Relaxed crystal structures

Fe5CoGa2 (P-4m2), relaxed in revTPSS:
{"group": "P-4m2", "cell": {"a": 4.011, "c": 5.651}, "sites": [["Co", "1a", 0, 0, 0], ["Fe", "1b", 0.5, 0.5, 0], ["Fe", "1c", 0.5, 0.5, 0.5], ["Fe", "1d", 0, 0, 0.5], ["Ga", "2g", 0, 0.5, 0.2465], ["Fe", "2g", 0, 0.5, 0.7504]]}
